Relaxed surfaces of B2RhIr11Sc2Sn2 (Pmm2)

Miller indices refer to the conventional cell with roughly a = 5.7 Å, b = 5.7 Å, c = 8.0 Å. A slab's termination, or an adsorbate's site, needn't be the most stable one. Unless it was free, the lattice is the bulk crystal's, which may come from another functional.

A (011) slab (6 B, 33 Ir, 3 Rh, 6 Sc and 6 Sn atoms), relaxed in r2SCAN with the first 18 atoms held:
54
Lattice="5.6823 0 0 0 9.8435 0 0 0 26.582" pbc="T T F"
Ir 1.375 0.791 12.098
Ir 4.307 0.791 12.098
Sc 0 3.281 12.132
Ir 2.841 3.34 12.091
Ir 1.465 5.722 12.093
Ir 4.218 5.722 12.093
Sc 2.841 8.206 12.13
Ir 0 8.256 12.094
B 2.841 1.65 13.285
B 0 6.558 13.295
Sn 0 -0.001 14.453
Ir 1.375 2.484 14.492
Ir 4.307 2.484 14.492
Rh 0 4.873 14.487
Sn 2.841 4.919 14.455
Ir 1.465 7.413 14.484
Ir 4.218 7.413 14.484
Ir 2.841 9.796 14.486
Sc 0 0.006 7.39
Sc 2.841 4.926 7.378
Ir 2.841 0.145 7.585
Ir 1.528 2.411 7.579
Ir 4.154 2.411 7.579
Ir 0 5.052 7.579
Ir 1.31 7.322 7.575
Ir 4.372 7.322 7.575
B 0 3.282 8.614
B 2.841 8.213 8.601
Ir 1.474 4.14 9.843
Ir 4.208 4.14 9.843
Ir 2.841 6.508 9.843
Rh 0 1.585 9.855
Sn 2.841 1.641 9.885
Sn 0 6.565 9.881
Ir 1.368 9.051 9.852
Ir 4.315 9.051 9.852
Ir 0 1.71 16.724
Ir 1.36 4.066 16.72
Ir 4.323 4.066 16.72
Ir 2.841 6.635 16.717
Ir 1.473 8.999 16.723
Ir 4.209 8.999 16.723
Sc 2.841 1.644 16.757
Sc 0 6.569 16.771
B 2.841 4.928 17.928
B 0 9.84 17.952
Ir 1.516 0.893 18.996
Ir 4.166 0.893 18.996
Ir 2.841 3.183 18.997
Ir 1.323 5.782 18.997
Ir 4.359 5.782 18.997
Rh 0 8.121 19.039
Sn 2.841 8.198 19.236
Sn 0 3.269 19.292

A (101) slab (6 B, 33 Ir, 3 Rh, 6 Sc and 6 Sn atoms), relaxed in r2SCAN with the first 18 atoms held:
54
Lattice="5.6837 0 0 0 9.8427 0 0 0 26.5802" pbc="T T F"
Ir 0 1.589 12.093
Sn 2.842 1.643 12.132
Ir 1.464 4.124 12.091
Ir 4.22 4.124 12.091
Ir 2.842 6.505 12.09
Sn 0 6.567 12.134
Ir 1.376 9.054 12.097
Ir 4.308 9.054 12.097
B 0 3.287 13.294
B 2.842 8.195 13.285
Sc 0 -0.001 14.449
Ir 2.842 0.05 14.485
Ir 1.464 2.432 14.483
Ir 4.22 2.432 14.483
Sc 2.842 4.923 14.451
Rh 0 4.973 14.486
Ir 1.376 7.362 14.49
Ir 4.308 7.362 14.49
Sn 2.842 4.918 7.296
Sn 0 9.831 7.339
Ir 1.327 2.515 7.576
Ir 4.356 2.515 7.576
Ir 0 4.812 7.582
Ir 1.512 7.42 7.575
Ir 4.172 7.42 7.575
Ir 2.842 9.72 7.584
B 2.842 1.634 8.631
B 0 6.566 8.643
Sc 0 3.278 9.819
Sc 2.842 8.203 9.817
Ir 1.363 0.795 9.862
Ir 4.321 0.795 9.862
Ir 2.842 3.344 9.854
Ir 1.476 5.701 9.854
Ir 4.207 5.701 9.854
Rh 0 8.262 9.87
Ir 1.468 0.853 16.734
Ir 4.216 0.853 16.734
Ir 2.842 3.217 16.726
Sn 0 3.277 16.707
Ir 1.365 5.776 16.731
Ir 4.319 5.776 16.731
Ir 0 8.14 16.731
Sn 2.842 8.202 16.696
B 0 0.001 17.98
B 2.842 4.914 17.961
Rh 0 1.747 19.023
Ir 1.308 4.045 18.996
Ir 4.376 4.045 18.996
Ir 2.842 6.676 19.002
Ir 1.531 8.941 18.993
Ir 4.152 8.941 18.993
Sc 2.842 1.642 19.159
Sc 0 6.555 19.196

A (010) slab (4 B, 22 Ir, 2 Rh, 4 Sc and 4 Sn atoms), relaxed in r2SCAN with the first 14 atoms held:
36
Lattice="5.6823 0 0 0 8.0368 0 0 0 26.1794" pbc="T T F"
Ir 2.841 1.949 11.668
Sn 0 2.006 11.668
B 2.841 4.028 11.668
Sc 0 6.026 11.668
Ir 2.841 6.098 11.668
Ir 1.465 0.005 13.046
Ir 4.218 0.005 13.046
Ir 1.375 4.012 13.134
Ir 4.307 4.012 13.134
Sc 2.841 2.011 14.51
Ir 0 2.073 14.51
Rh 0 5.966 14.51
Sn 2.841 6.022 14.51
B 0 8.03 14.51
Ir 1.453 4.026 7.721
Ir 4.229 4.026 7.721
B 0 0.074 8.742
Sc 2.841 1.996 8.837
Ir 0 2.087 8.824
Rh 0 6.054 8.838
Sn 2.841 6.131 8.819
Ir 1.447 0.004 10.236
Ir 4.235 0.004 10.236
Ir 1.366 4.004 10.26
Ir 4.316 4.004 10.26
Ir 1.474 0.002 15.912
Ir 4.209 0.002 15.912
Ir 1.392 4.01 15.941
Ir 4.29 4.01 15.941
Ir 2.841 2.017 17.314
Sc 0 6.016 17.319
Sn 0 2.119 17.391
Ir 2.841 6.091 17.358
B 2.841 4.076 17.465
Ir 1.409 0.011 18.458
Ir 4.273 0.011 18.458

A (001) slab (4 B, 22 Ir, 2 Rh, 4 Sc and 4 Sn atoms), relaxed in r2SCAN with the first 18 atoms held:
36
Lattice="5.6823 0 0 0 5.6837 0 0 0 29.0358" pbc="T T F"
B 0 0 11.485
Ir 1.465 1.464 11.473
Ir 4.218 1.464 11.473
Ir 1.465 4.22 11.473
Ir 4.218 4.22 11.473
Ir 2.841 2.842 13.417
Rh 0 0 13.549
Sn 2.841 0 13.493
Sc 0 2.842 13.489
Ir 1.375 1.376 15.503
Ir 4.307 1.376 15.503
B 2.841 2.842 15.487
Ir 1.375 4.308 15.503
Ir 4.307 4.308 15.503
Ir 0 0 17.442
Sc 2.841 0 17.504
Sn 0 2.842 17.508
Ir 2.841 2.842 17.566
B 2.841 2.842 7.316
Ir 1.383 1.357 7.573
Ir 4.3 1.357 7.573
Ir 1.383 4.327 7.573
Ir 4.3 4.327 7.573
Ir 0 0 9.443
Sc 2.841 0 9.425
Sn 0 2.842 9.45
Ir 2.841 2.842 9.518
B 0 0 19.535
Ir 1.464 1.462 19.51
Ir 4.218 1.462 19.51
Ir 1.464 4.222 19.51
Ir 4.218 4.222 19.51
Ir 2.841 2.842 21.344
Sc 0 2.842 21.434
Rh 0 0 21.543
Sn 2.841 0 21.631
